Relaxed structures from a DFT study of these cases:
- the reaction Zn(CH3CN)* + CH3CN(g) → Zn(CH3CN)2* at a top Zn atom (originally bonded to 4 F and 1 O) on fluorinated wurtzite ZnO(10-10), with 11.9 F per nm²
- the reaction Zn(CH3CN)2* + 2 F* → Zn vacancy + ZnF2(CH3CN)2(g) at a top Zn atom (originally bonded to 4 F and 1 O) on fluorinated wurtzite ZnO(10-10), with 11.9 F per nm²
- the reaction Zn* + 2 F* → Zn vacancy + ZnF2(g) at a top Zn atom (originally bonded to 4 F and 1 O) on fluorinated wurtzite ZnO(10-10), with 11.9 F per nm²
- the reaction Zn* + 2 F* + 2 CH3CN(g) → Zn vacancy + ZnF2(CH3CN)2(g) at a top Zn atom (originally bonded to 4 F and 1 O) on fluorinated wurtzite ZnO(10-10), with 11.9 F per nm²
- a top Zn atom (originally bonded to 4 F and 1 O) carrying 1 CH3CN on fluorinated wurtzite ZnO(10-10), with 11.9 F per nm²
- a top Zn atom (originally bonded to 4 F and 1 O) carrying 2 CH3CN on fluorinated wurtzite ZnO(10-10), with 11.9 F per nm²

They can include metastable forms and reference structures, such as a clean host or a free molecule. Learned potentials proposed many of the starting structures, and made any amorphous part.

A slab (4 C, 32 F, 6 H, 2 N, 48 O and 64 Zn atoms), relaxed in r2SCAN+rVV10 with the first 72 atoms held:
156
Lattice="12.232 0 0 -5.4269 10.9622 0 0 0 32.5" pbc="T T F"
F 7.604 2.604 6
F 3.189 5.344 6
F -1.225 8.085 6
F 6.592 10.825 6
F 5.708 0.108 6.566
F 1.293 2.848 6.566
F 9.11 5.589 6.566
F 4.696 8.329 6.566
Zn 0.763 1.065 7.164
Zn 8.58 3.806 7.164
Zn 4.166 6.546 7.164
Zn -0.249 9.287 7.164
Zn 6.806 1.475 7.353
Zn 2.391 4.216 7.353
Zn -2.023 6.957 7.353
Zn 5.794 9.697 7.353
O 2.419 0.333 7.753
O 10.237 3.073 7.753
O 5.822 5.814 7.753
O 1.407 8.554 7.753
F 8.484 0.379 7.923
F 4.069 3.119 7.923
F -0.345 5.86 7.923
F 7.472 8.6 7.923
O 11.643 0.29 8.563
Zn 10.093 1.431 8.645
O 7.228 3.031 8.563
Zn 5.678 4.171 8.645
O 2.813 5.771 8.563
Zn 1.264 6.912 8.645
O -1.601 8.512 8.563
Zn -3.151 9.652 8.645
Zn 3.641 1.34 8.679
Zn -0.774 4.081 8.679
Zn 7.043 6.822 8.679
Zn 2.629 9.562 8.679
F 5.519 0.695 8.988
F 1.105 3.436 8.988
F 8.922 6.176 8.988
F 4.507 8.917 8.988
Zn 12.2 0.006 10.413
Zn 7.785 2.747 10.413
Zn 3.371 5.487 10.413
Zn -1.044 8.228 10.413
O 9.46 1.704 10.505
O 5.045 4.444 10.505
O 0.63 7.185 10.505
O -3.784 9.925 10.505
O 3.331 1.725 10.573
O -1.083 4.466 10.573
O 6.734 7.206 10.573
O 2.319 9.947 10.573
Zn 6.114 0.017 10.766
Zn 1.699 2.757 10.766
Zn -2.716 5.498 10.766
Zn 5.102 8.238 10.766
Zn 9.171 0.023 11.44
Zn 10.832 2.724 11.447
Zn 4.756 2.763 11.44
Zn 0.342 5.504 11.44
Zn 6.417 5.465 11.447
Zn -4.073 8.244 11.44
Zn 2.002 8.205 11.447
Zn -2.412 10.946 11.447
O 0.27 1.677 11.48
O 6.446 1.766 11.519
O 8.087 4.417 11.48
O 2.031 4.507 11.519
O -2.384 7.247 11.519
O 3.673 7.158 11.48
O -0.742 9.898 11.48
O 5.433 9.988 11.519
O 2.495 0.319 13.342
O 8.649 0.344 13.331
O 10.286 3.027 13.319
O 4.252 3.107 13.314
Zn 8.61 4.06 13.348
O -0.213 5.833 13.303
O 5.893 5.781 13.339
Zn 4.225 6.834 13.344
O 1.502 8.588 13.302
O 7.635 8.605 13.313
Zn 0.81 1.354 13.354
Zn 6.992 1.398 13.378
Zn 2.581 4.119 13.376
Zn -1.865 6.896 13.378
Zn -0.205 9.57 13.358
Zn 5.944 9.633 13.376
Zn 3.944 1.361 14.109
Zn -0.532 4.095 14.103
Zn 1.241 6.836 14.108
Zn 7.33 6.85 14.054
O 1.134 3.1 14.236
O 8.961 5.81 14.235
O 4.531 8.566 14.229
O 5.577 0.331 14.258
O 11.685 0.341 14.317
O 7.256 3.077 14.342
O 2.864 5.81 14.314
O -1.577 8.56 14.326
Zn 2.843 9.644 14.316
Zn 9.988 1.36 14.386
Zn 5.579 4.11 14.402
Zn -3.25 9.608 14.372
F 3.297 2.056 15.86
F -1.212 4.466 15.905
F 0.65 7.396 15.874
F 6.736 7.449 15.88
Zn 9.301 5.386 16.117
Zn 4.837 8.192 16.101
Zn 0.612 10.859 16.149
Zn 0.096 0.08 16.155
O 9.446 1.652 16.229
Zn 1.402 2.836 16.165
Zn 7.896 2.787 16.199
O 4.997 4.45 16.233
Zn 3.398 5.583 16.208
Zn -1.03 8.367 16.209
O -3.78 9.877 16.241
O 2.339 9.972 16.17
F 6.237 1.786 16.884
F -2.518 7.191 16.894
F 5.395 9.906 16.917
F 1.965 4.483 17
O 0.284 1.692 17.079
O 8.04 4.447 17.091
O 3.638 7.213 17.12
O -0.784 9.998 17.058
Zn 9.022 0.035 17.433
Zn 4.563 2.87 17.414
Zn 8.009 8.321 17.386
Zn 2.119 8.375 17.436
Zn 6.36 5.195 17.525
Zn 10.816 2.409 17.56
Zn -2.453 10.729 17.59
F 3.505 1.51 18.307
F 6.961 6.949 18.325
F 0.688 7.366 18.344
F -0.805 4.063 18.46
F 2.902 9.664 18.706
F 9.844 1.227 18.762
F 5.32 4.081 18.794
F -3.369 9.412 18.786
Zn 0.2 5.59 18.932
H 4.465 7.021 19.261
N 1.937 5.372 19.856
C 2.967 5.859 20.021
N -1.294 6.327 20.08
C 4.231 6.51 20.203
H 7.913 7.025 20.308
H 4.997 5.764 20.415
C -2.273 6.795 20.456
H -3.437 8.457 20.846
C -3.496 7.372 20.939
H 4.153 7.246 21.004
H 8.573 7.074 21.975

A slab (4 C, 32 F, 6 H, 2 N, 48 O and 64 Zn atoms), relaxed in r2SCAN+rVV10 with the first 72 atoms held:
156
Lattice="12.232 0 0 -5.4269 10.9622 0 0 0 32.5" pbc="T T F"
F 7.604 2.604 6
F 3.189 5.344 6
F -1.225 8.085 6
F 6.592 10.825 6
F 5.708 0.108 6.566
F 1.293 2.848 6.566
F 9.11 5.589 6.566
F 4.696 8.329 6.566
Zn 0.763 1.065 7.164
Zn 8.58 3.806 7.164
Zn 4.166 6.546 7.164
Zn -0.249 9.287 7.164
Zn 6.806 1.475 7.353
Zn 2.391 4.216 7.353
Zn -2.023 6.957 7.353
Zn 5.794 9.697 7.353
O 2.419 0.333 7.753
O 10.237 3.073 7.753
O 5.822 5.814 7.753
O 1.407 8.554 7.753
F 8.484 0.379 7.923
F 4.069 3.119 7.923
F -0.345 5.86 7.923
F 7.472 8.6 7.923
O 11.643 0.29 8.563
Zn 10.093 1.431 8.645
O 7.228 3.031 8.563
Zn 5.678 4.171 8.645
O 2.813 5.771 8.563
Zn 1.264 6.912 8.645
O -1.601 8.512 8.563
Zn -3.151 9.652 8.645
Zn 3.641 1.34 8.679
Zn -0.774 4.081 8.679
Zn 7.043 6.822 8.679
Zn 2.629 9.562 8.679
F 5.519 0.695 8.988
F 1.105 3.436 8.988
F 8.922 6.176 8.988
F 4.507 8.917 8.988
Zn 12.2 0.006 10.413
Zn 7.785 2.747 10.413
Zn 3.371 5.487 10.413
Zn -1.044 8.228 10.413
O 9.46 1.704 10.505
O 5.045 4.444 10.505
O 0.63 7.185 10.505
O -3.784 9.925 10.505
O 3.331 1.725 10.573
O -1.083 4.466 10.573
O 6.734 7.206 10.573
O 2.319 9.947 10.573
Zn 6.114 0.017 10.766
Zn 1.699 2.757 10.766
Zn -2.716 5.498 10.766
Zn 5.102 8.238 10.766
Zn 9.171 0.023 11.44
Zn 10.832 2.724 11.447
Zn 4.756 2.763 11.44
Zn 0.342 5.504 11.44
Zn 6.417 5.465 11.447
Zn -4.073 8.244 11.44
Zn 2.002 8.205 11.447
Zn -2.412 10.946 11.447
O 0.27 1.677 11.48
O 6.446 1.766 11.519
O 8.087 4.417 11.48
O 2.031 4.507 11.519
O -2.384 7.247 11.519
O 3.673 7.158 11.48
O -0.742 9.898 11.48
O 5.433 9.988 11.519
O 2.457 0.311 13.318
O 8.65 0.368 13.342
O 4.217 3.173 13.292
Zn 8.624 4.046 13.335
O 5.896 5.758 13.323
O -0.171 5.86 13.329
Zn 4.199 6.767 13.327
O 1.512 8.508 13.327
O 7.688 8.601 13.331
Zn -0.143 9.566 13.345
Zn 0.769 1.341 13.354
Zn 6.99 1.404 13.377
O 10.302 3.01 13.36
Zn 2.526 4.178 13.385
Zn -1.838 6.91 13.376
Zn 6 9.628 13.364
Zn 3.857 1.427 14
Zn 7.321 6.846 14.04
Zn -0.543 4.129 14.113
O 4.625 8.471 14.143
Zn 2.992 9.564 14.122
O 5.492 0.402 14.186
O 1.111 3.091 14.221
O 8.969 5.803 14.183
O 11.681 0.325 14.349
O 7.24 3.087 14.331
O 2.811 5.843 14.336
O -1.491 8.563 14.344
Zn 5.562 4.121 14.391
Zn 1.13 6.879 14.429
Zn -3.179 9.596 14.39
Zn 9.985 1.335 14.482
F 1.735 9.766 15.717
F 3.353 2.071 15.835
F -1.102 4.807 15.924
F 6.715 7.242 15.891
F 4.187 10.247 15.934
Zn 5.629 0.06 16.078
Zn 1.447 2.731 16.108
Zn 9.242 5.479 16.085
Zn 4.962 8.337 16.096
Zn 0.105 0.024 16.181
Zn 7.851 2.921 16.182
O 5.013 4.466 16.242
Zn 3.47 5.645 16.172
Zn -0.988 8.301 16.246
O -3.682 9.955 16.218
O 9.451 1.872 16.314
O 0.614 7.161 16.357
F -2.722 7.335 16.698
F 1.901 4.506 16.832
F 6.265 1.777 16.879
O 3.656 7.329 17.002
O 0.284 1.671 17.057
O 8.045 4.532 17.121
Zn 2.032 8.313 17.112
O -0.778 9.927 17.181
F 6.113 9.462 17.316
Zn 4.599 2.921 17.438
Zn 7.883 8.431 17.436
Zn 9.037 0.303 17.496
Zn 6.362 5.31 17.528
Zn 10.888 2.49 17.605
Zn -2.459 10.709 17.632
Zn 0.247 5.685 17.663
F 2.499 9.882 18.212
F 3.564 1.525 18.278
F -0.654 4.109 18.372
F 6.949 6.96 18.419
F 5.334 4.14 18.8
N -1.113 6.785 18.849
F -3.392 9.453 18.833
F 9.995 1.234 18.854
N 1.74 6.1 19.076
H 4.531 7.403 19.495
C 2.758 6.355 19.55
C -1.927 6.963 19.64
H 4.637 5.756 20.149
C 4.034 6.667 20.131
H 8.313 6.892 20.169
C -2.96 7.168 20.617
H -2.996 8.225 20.881
H 3.904 7.063 21.138
H -2.762 6.551 21.494

A molecule (4 C, 2 F, 6 H, 2 N and 1 Zn atoms), relaxed in r2SCAN+rVV10:
15
pbc="F F F"
Zn 0.242 0.799 0.669
F -1.265 1.724 0.992
F 1.997 0.699 1.05
N -0.104 -1.325 0.999
C 0.87 -1.881 1.27
C 2.137 -2.477 1.6
H 2.87 -1.668 1.591
H 2.099 -2.932 2.59
H 2.408 -3.231 0.862
N -0.059 0.768 -1.489
C -1.049 1.28 -1.787
C -2.302 1.936 -2.05
H -2.705 2.23 -1.079
H -2.147 2.82 -2.669
H -2.992 1.257 -2.549
